Relaxed structures: Au2ZnSiTe4

In Au2ZnSiTe4, every Zn atom was replaced by Mg, Cu or Cd. Each began in the structure of Au2ZnSiTe4, and the atoms and the lattice relaxed within its symmetry.

Au2ZnSiTe4 (I-4), relaxed in TPSSh (VASP):
{"group": "I-4", "cell": {"a": 6.218, "c": 12.11}, "sites": [["Au", "2a", 0, 0, 0], ["Au", "2d", 0, 0.5, 0.75], ["Si", "2c", 0, 0.5, 0.25], ["Te", "8g", 0.2319, 0.259, 0.3724], ["Zn", "2b", 0, 0, 0.5]]}

Au2ZnSiTe4 (I-4), relaxed in optB88-vdW (CP2K):
{"group": "I-4", "cell": {"a": 6.332, "c": 12.245}, "sites": [["Au", "2a", 0, 0, 0], ["Au", "2d", 0, 0.5, 0.75], ["Si", "2c", 0, 0.5, 0.25], ["Te", "8g", 0.2321, 0.258, 0.3729], ["Zn", "2b", 0, 0, 0.5]]}

Au2MgSiTe4 (I-4), relaxed in TPSSh (VASP):
{"group": "I-4", "cell": {"a": 6.267, "c": 12.487}, "sites": [["Au", "2a", 0, 0, 0], ["Au", "2d", 0, 0.5, 0.75], ["Mg", "2b", 0, 0, 0.5], ["Si", "2c", 0, 0.5, 0.25], ["Te", "8g", 0.2308, 0.7397, 0.1322]]}

Au2MgSiTe4 (I-4), relaxed in HSE06 (our DFT code):
{"group": "I-4", "cell": {"a": 6.257, "c": 12.451}, "sites": [["Au", "2a", 0, 0, 0], ["Au", "2d", 0, 0.5, 0.75], ["Mg", "2b", 0, 0, 0.5], ["Si", "2c", 0, 0.5, 0.25], ["Te", "8g", 0.2307, 0.7385, 0.1322]]}

Au2MgSiTe4 (I-4), relaxed in optB88-vdW (CP2K):
{"group": "I-4", "cell": {"a": 6.384, "c": 12.525}, "sites": [["Au", "2a", 0, 0, 0], ["Au", "2d", 0, 0.5, 0.75], ["Mg", "2b", 0, 0, 0.5], ["Si", "2c", 0, 0.5, 0.25], ["Te", "8g", 0.2322, 0.7399, 0.1314]]}

Au2CuSiTe4 (I-4), relaxed in PBEsol (our DFT code):
{"group": "I-4", "cell": {"a": 6.066, "c": 11.959}, "sites": [["Au", "2a", 0, 0, 0], ["Au", "2d", 0, 0.5, 0.75], ["Cu", "2b", 0, 0, 0.5], ["Si", "2c", 0, 0.5, 0.25], ["Te", "8g", 0.2301, 0.2477, 0.3771]]}

Au2CuSiTe4 (I-4), relaxed in HSE06 (our DFT code):
{"group": "I-4", "cell": {"a": 6.12, "c": 12.046}, "sites": [["Au", "2a", 0, 0, 0], ["Au", "2d", 0, 0.5, 0.75], ["Cu", "2b", 0, 0, 0.5], ["Si", "2c", 0, 0.5, 0.25], ["Te", "8g", 0.2285, 0.2527, 0.375]]}

Au2CuSiTe4 (I-4), relaxed in optB88-vdW (CP2K):
{"group": "I-4", "cell": {"a": 6.254, "c": 12.153}, "sites": [["Au", "2a", 0, 0, 0], ["Au", "2d", 0, 0.5, 0.75], ["Cu", "2b", 0, 0, 0.5], ["Si", "2c", 0, 0.5, 0.25], ["Te", "8g", 0.228, 0.2509, 0.3759]]}

Au2CdSiTe4 (I-4), relaxed in PBEsol (our DFT code):
{"group": "I-4", "cell": {"a": 6.229, "c": 12.417}, "sites": [["Au", "2a", 0, 0, 0], ["Au", "2d", 0, 0.5, 0.75], ["Cd", "2b", 0, 0, 0.5], ["Si", "2c", 0, 0.5, 0.25], ["Te", "8g", 0.2313, 0.7465, 0.1322]]}

Au2CdSiTe4 (I-4), relaxed in TPSSh (VASP):
{"group": "I-4", "cell": {"a": 6.299, "c": 12.51}, "sites": [["Au", "2a", 0, 0, 0], ["Au", "2d", 0, 0.5, 0.75], ["Cd", "2b", 0, 0, 0.5], ["Si", "2c", 0, 0.5, 0.25], ["Te", "8g", 0.2281, 0.743, 0.1334]]}

Au2CdSiTe4 (I-4), relaxed in HSE06 (our DFT code):
{"group": "I-4", "cell": {"a": 6.291, "c": 12.472}, "sites": [["Au", "2a", 0, 0, 0], ["Au", "2d", 0, 0.5, 0.75], ["Cd", "2b", 0, 0, 0.5], ["Si", "2c", 0, 0.5, 0.25], ["Te", "8g", 0.2281, 0.7419, 0.1333]]}

Au2CdSiTe4 (I-4), relaxed in optB88-vdW (CP2K):
{"group": "I-4", "cell": {"a": 6.401, "c": 12.627}, "sites": [["Au", "2a", 0, 0, 0], ["Au", "2d", 0, 0.5, 0.75], ["Cd", "2b", 0, 0, 0.5], ["Si", "2c", 0, 0.5, 0.25], ["Te", "8g", 0.2294, 0.7433, 0.1327]]}

Au2CdSiTe4 (I-4), held on the lattice of Au2ZnSiTe4, relaxed in r2SCAN (our DFT code):
{"group": "I-4", "cell": {"a": 6.215, "c": 12.096}, "sites": [["Au", "2a", 0, 0, 0], ["Au", "2d", 0, 0.5, 0.75], ["Cd", "2b", 0, 0, 0.5], ["Si", "2c", 0, 0.5, 0.25], ["Te", "8g", 0.2302, 0.7433, 0.1325]]}

Au2CdSiTe4 (I-4), held on the lattice of Au2ZnSiTe4, relaxed in PBEsol (our DFT code):
{"group": "I-4", "cell": {"a": 6.157, "c": 12.062}, "sites": [["Au", "2a", 0, 0, 0], ["Au", "2d", 0, 0.5, 0.75], ["Cd", "2b", 0, 0, 0.5], ["Si", "2c", 0, 0.5, 0.25], ["Te", "8g", 0.2322, 0.7454, 0.1319]]}

Au2CdSiTe4 (I-4), held on the lattice of Au2ZnSiTe4, relaxed in TPSSh (VASP):
{"group": "I-4", "cell": {"a": 6.218, "c": 12.11}, "sites": [["Au", "2a", 0, 0, 0], ["Au", "2d", 0, 0.5, 0.75], ["Cd", "2b", 0, 0, 0.5], ["Si", "2c", 0, 0.5, 0.25], ["Te", "8g", 0.2296, 0.7429, 0.1328]]}

Au2CdSiTe4 (I-4), held on the lattice of Au2ZnSiTe4, relaxed in HSE06 (our DFT code):
{"group": "I-4", "cell": {"a": 6.218, "c": 12.117}, "sites": [["Au", "2a", 0, 0, 0], ["Au", "2d", 0, 0.5, 0.75], ["Cd", "2b", 0, 0, 0.5], ["Si", "2c", 0, 0.5, 0.25], ["Te", "8g", 0.2293, 0.7419, 0.1328]]}

Au2CdSiTe4 (I-4), held on the lattice of Au2ZnSiTe4, relaxed in optB88-vdW (CP2K):
{"group": "I-4", "cell": {"a": 6.333, "c": 12.245}, "sites": [["Au", "2a", 0, 0, 0], ["Au", "2d", 0, 0.5, 0.75], ["Cd", "2b", 0, 0, 0.5], ["Si", "2c", 0, 0.5, 0.25], ["Te", "8g", 0.2302, 0.7425, 0.1324]]}
